Relaxed structures: Pnma NdScO3(100) on F-43m CdTe(110)

2 cells of NdScO3(100) on 3 of CdTe(110), with [010] along [1-1-2]; the film is strained by +1.5% and −0.1% in the plane and −1.0% along its normal. The learned potential PET-MAD placed the film on the substrate, for up to three pairs of terminations. DFT then relaxed up to 6 Å on each side of the interface, with the rest of the substrate held and the rest of the film rigid, and the same atoms of each slab alone.

The interface (30 Cd, 28 Nd, 84 O, 28 Sc and 30 Te atoms), relaxed in r2SCAN+rVV10:
200
Lattice="4.6152 6.5269 0 -9.2304 6.5269 0 0 0 56" pbc="T T F"
Te -4.618 5.041 6.947
Te -0.002 5.041 6.947
Te -4.618 11.568 6.947
Cd -2.311 3.733 7.753
Cd 2.304 3.733 7.753
Cd -2.311 10.26 7.753
Cd -4.616 6.459 9.367
Cd -0.001 6.459 9.367
Cd -4.616 12.986 9.367
Te -6.926 8.105 9.495
Te -2.31 8.105 9.495
Te 2.305 8.106 9.495
Cd -2.308 3.264 11.758
Cd 2.308 3.264 11.758
Te -4.615 4.895 11.758
Te 0 4.895 11.758
Cd -2.308 9.79 11.758
Te -4.615 11.422 11.758
Cd 0 0 14.065
Te -2.308 1.632 14.065
Cd -4.615 6.527 14.065
Cd 0 6.527 14.065
Te -6.923 8.159 14.065
Te -2.308 8.159 14.065
Cd -2.308 3.264 16.373
Cd 2.308 3.264 16.373
Te -4.615 4.895 16.373
Te 0 4.895 16.373
Cd -2.308 9.79 16.373
Te -4.615 11.422 16.373
Cd 0 0 18.681
Te -2.308 1.632 18.681
Cd -4.615 6.527 18.681
Cd 0 6.527 18.681
Te -6.923 8.159 18.681
Te -2.308 8.159 18.681
Cd -2.308 3.264 20.988
Cd 2.308 3.263 20.988
Te -4.615 4.895 20.988
Te 0 4.895 20.988
Cd -2.308 9.79 20.988
Te -4.615 11.422 20.988
Cd 0 0 23.296
Te -2.308 1.632 23.296
Cd -4.615 6.527 23.296
Cd 0 6.527 23.296
Te -6.923 8.159 23.296
Te -2.308 8.159 23.296
Cd -2.369 3.544 25.324
Te 0.114 4.841 25.485
Cd -6.729 9.907 25.481
Te -4.848 4.839 25.56
Te -4.445 11.503 25.805
Cd -2.353 9.442 25.879
Te -2.369 2.1 27.631
Cd 0.486 6.605 27.594
Cd -5.035 6.5 27.772
Cd -0.157 0.452 27.885
Te -2.229 7.461 27.961
Te -6.992 8.589 27.978
O 1.306 6.392 29.804
O -5.653 6.133 29.86
O -1.087 3.054 30.133
O -3.297 9.863 30.052
O 4.461 6.572 30.274
Nd -0.562 5.216 30.679
Nd -5.123 8.52 30.677
O -0.151 9.833 30.669
Sc 2.768 5.401 30.848
Sc -1.855 8.695 30.817
Sc 0.428 2.059 30.866
Sc -4.212 5.248 30.961
Nd 1.665 8.518 31.011
O 1.317 3.942 31.105
O -3.344 7.182 31.134
Nd -2.924 11.834 31.061
O -2.485 4.705 32.03
O -0.669 7.234 31.98
O -7.069 7.916 31.952
O -5.312 10.544 31.983
O 2.221 6.375 32.487
O -5.289 5.534 32.593
O -2.421 9.499 32.635
O -0.51 2.275 32.657
Nd 1.788 3.554 33.414
Nd -2.809 6.887 33.42
O -3.443 12.171 33.448
O 1.235 8.883 33.46
Sc -1.76 3.645 33.688
Sc -6.403 6.903 33.699
Sc 0.545 6.927 33.671
Sc -4.071 10.19 33.692
O -0.089 4.934 33.858
O -4.757 8.203 33.869
Nd 3.934 6.962 34.049
Nd -0.656 10.177 34.011
O -2.83 4.984 34.887
O -1.036 7.521 34.877
O -7.483 8.225 34.88
O -5.684 10.763 34.885
O -1.096 2.629 35.423
O -5.711 5.893 35.423
O 1.749 6.594 35.415
O -2.866 9.858 35.415
Nd -0.663 5.314 36.287
Nd -5.279 8.578 36.287
O 4.45 6.618 36.352
O -0.165 9.882 36.352
Sc 0.541 2.02 36.577
Sc -4.074 5.284 36.577
Sc 2.85 5.283 36.576
Sc -1.765 8.546 36.576
O 1.253 3.947 36.8
O -3.362 7.21 36.8
Nd 1.746 8.512 36.86
Nd -2.869 11.775 36.86
O -2.436 4.668 37.724
O -0.656 7.23 37.726
O -7.051 7.932 37.724
O -5.271 10.494 37.726
O -0.657 2.336 38.293
O -5.272 5.6 38.293
O 2.18 6.306 38.293
O -2.435 9.569 38.293
Nd 1.749 3.615 39.161
Nd -2.866 6.879 39.161
O 1.252 8.841 39.218
O -3.363 12.104 39.218
Sc -1.765 3.65 39.444
Sc -6.38 6.913 39.444
Sc 0.543 6.912 39.441
Sc -4.073 10.176 39.441
O -0.165 4.985 39.667
Nd 3.951 6.947 39.731
O -4.78 8.248 39.667
Nd -0.664 10.211 39.731
O -2.871 4.966 40.601
O -1.095 7.521 40.597
O -7.486 8.229 40.601
O -5.71 10.784 40.597
O -1.096 2.629 41.162
O -5.711 5.893 41.162
O 1.749 6.594 41.154
O -2.866 9.858 41.154
Nd -0.663 5.314 42.027
Nd -5.279 8.578 42.027
O 4.45 6.618 42.091
O -0.165 9.882 42.091
Sc 0.541 2.02 42.316
Sc -4.074 5.284 42.316
Sc 2.85 5.283 42.315
Sc -1.765 8.546 42.315
O 1.253 3.947 42.539
O -3.362 7.21 42.539
Nd 1.746 8.512 42.599
Nd -2.869 11.775 42.599
O -2.436 4.668 43.462
O -0.656 7.23 43.465
O -7.051 7.932 43.462
O -5.271 10.494 43.465
O -0.657 2.336 44.032
O -5.272 5.6 44.032
O 2.18 6.306 44.032
O -2.435 9.569 44.032
Nd 1.746 3.623 44.91
Nd -2.869 6.886 44.91
O 1.247 8.868 45.084
O -3.368 12.132 45.084
Sc -1.737 3.654 45.222
Sc -6.352 6.917 45.222
Sc 0.558 6.895 45.221
Sc -4.058 10.159 45.221
O -0.148 4.964 45.42
O -4.764 8.227 45.42
Nd 3.919 6.982 45.521
Nd -0.697 10.246 45.521
O -2.938 4.966 46.333
O -1.078 7.589 46.333
O -7.553 8.23 46.333
O -5.693 10.853 46.333
O -1.012 2.652 46.94
O -5.628 5.915 46.94
O 1.748 6.549 46.933
O -2.867 9.812 46.933
Nd -0.577 5.263 47.941
Nd -5.192 8.526 47.941
O 4.321 6.697 48
O -0.294 9.96 48
Sc 0.736 2.007 48.056
Sc 2.936 5.111 48.055
Sc -3.879 5.27 48.056
Sc -1.68 8.375 48.055
Nd 1.614 8.61 48.289
Nd -3.001 11.873 48.289
O 1.286 3.949 48.386
O -3.329 7.213 48.386
O -2.409 4.256 48.993
O -0.234 7.33 48.994
O -7.024 7.52 48.993
O -4.849 10.594 48.994

The strained slab of Pnma NdScO3(100) alone (28 Nd, 84 O and 28 Sc atoms), relaxed in r2SCAN+rVV10:
140
Lattice="4.6152 6.5269 0 -9.2304 6.5269 0 0 0 33.6" pbc="T T F"
O -1.115 3.03 7.337
O -5.73 6.294 7.337
O 1.351 6.518 7.337
O -3.264 9.782 7.338
O 4.479 6.586 7.909
O -0.136 9.849 7.909
Nd -0.481 5.197 8.059
Nd -5.095 8.46 8.061
Sc 0.361 2.02 8.235
Sc -4.254 5.283 8.235
Sc 2.796 5.463 8.233
Sc -1.819 8.726 8.233
O 1.376 3.885 8.337
O -3.238 7.148 8.336
Nd 1.687 8.559 8.402
Nd -2.928 11.824 8.402
O -2.474 4.697 9.348
O -0.671 7.241 9.349
O -7.089 7.96 9.348
O -5.287 10.505 9.35
O -0.59 2.296 9.963
O -5.206 5.559 9.963
O 2.221 6.265 9.962
O -2.394 9.527 9.963
Nd 1.827 3.57 10.729
Nd -2.788 6.834 10.729
O 1.215 8.891 10.822
O -3.4 12.154 10.822
Sc -1.771 3.651 11.044
Sc -6.386 6.914 11.044
Sc 0.552 6.925 11.044
Sc -4.064 10.188 11.044
O -0.099 4.925 11.178
O -4.714 8.188 11.177
Nd 3.965 6.952 11.385
Nd -0.65 10.214 11.385
O -2.841 4.982 12.232
O -1.052 7.49 12.239
O -7.457 8.245 12.232
O -5.667 10.752 12.239
O -1.087 2.631 12.776
O -5.702 5.894 12.776
O 1.758 6.596 12.768
O -2.857 9.859 12.768
Nd -0.654 5.316 13.641
Nd -5.27 8.579 13.641
O 4.459 6.62 13.706
O -0.156 9.883 13.706
Sc 0.55 2.022 13.93
Sc -4.065 5.285 13.93
Sc 2.859 5.284 13.929
Sc -1.756 8.548 13.929
O 1.262 3.949 14.154
O -3.353 7.212 14.154
Nd 1.755 8.513 14.213
Nd -2.86 11.777 14.213
O -2.427 4.67 15.077
O -0.647 7.232 15.079
O -7.042 7.934 15.077
O -5.262 10.496 15.079
O -0.648 2.338 15.646
O -5.263 5.601 15.646
O 2.189 6.308 15.646
O -2.426 9.571 15.646
Nd 1.758 3.617 16.515
Nd -2.857 6.88 16.515
O 1.261 8.843 16.571
O -3.354 12.106 16.571
Sc -1.756 3.652 16.797
Sc -6.371 6.915 16.797
Sc 0.552 6.914 16.795
Sc -4.064 10.178 16.795
O -0.156 4.987 17.021
O -4.771 8.25 17.021
Nd 3.96 6.949 17.084
Nd -0.655 10.212 17.084
O -2.862 4.968 17.954
O -1.086 7.523 17.95
O -7.477 8.231 17.954
O -5.702 10.786 17.95
O -1.087 2.631 18.516
O -5.702 5.894 18.516
O 1.758 6.596 18.508
O -2.857 9.859 18.508
Nd -0.654 5.316 19.38
O 4.459 6.62 19.445
Nd -5.27 8.579 19.38
O -0.156 9.883 19.445
Sc 0.55 2.022 19.669
Sc -4.065 5.285 19.669
Sc 2.859 5.284 19.669
Sc -1.756 8.548 19.669
O 1.262 3.949 19.893
O -3.353 7.212 19.893
Nd 1.755 8.513 19.952
Nd -2.86 11.777 19.952
O -2.427 4.67 20.816
O -0.647 7.232 20.819
O -7.042 7.934 20.816
O -5.262 10.496 20.819
O -0.648 2.338 21.385
O -5.263 5.601 21.385
O 2.189 6.308 21.385
O -2.426 9.571 21.385
Nd 1.755 3.624 22.263
Nd -2.86 6.888 22.263
O 1.256 8.87 22.438
O -3.359 12.133 22.438
Sc -1.728 3.656 22.576
Sc -6.343 6.919 22.576
Sc 0.567 6.897 22.575
Sc -4.049 10.161 22.575
O -0.139 4.966 22.773
O -4.755 8.229 22.773
Nd 3.928 6.984 22.874
Nd -0.688 10.247 22.874
O -2.929 4.968 23.686
O -1.069 7.591 23.686
O -7.544 8.232 23.686
O -5.684 10.854 23.686
O -1.003 2.653 24.294
O -5.619 5.917 24.294
O 1.757 6.551 24.287
O -2.858 9.814 24.287
Nd -0.568 5.264 25.294
Nd -5.183 8.528 25.294
Sc 0.745 2.009 25.409
Sc 2.945 5.113 25.409
Sc -3.87 5.272 25.409
O 4.33 6.699 25.354
Sc -1.671 8.376 25.409
O -0.285 9.962 25.354
Nd 1.623 8.612 25.642
Nd -2.992 11.875 25.642
O 1.295 3.951 25.739
O -3.32 7.215 25.739
O -2.4 4.258 26.346
O -0.225 7.332 26.348
O -7.015 7.522 26.346
O -4.84 10.595 26.348
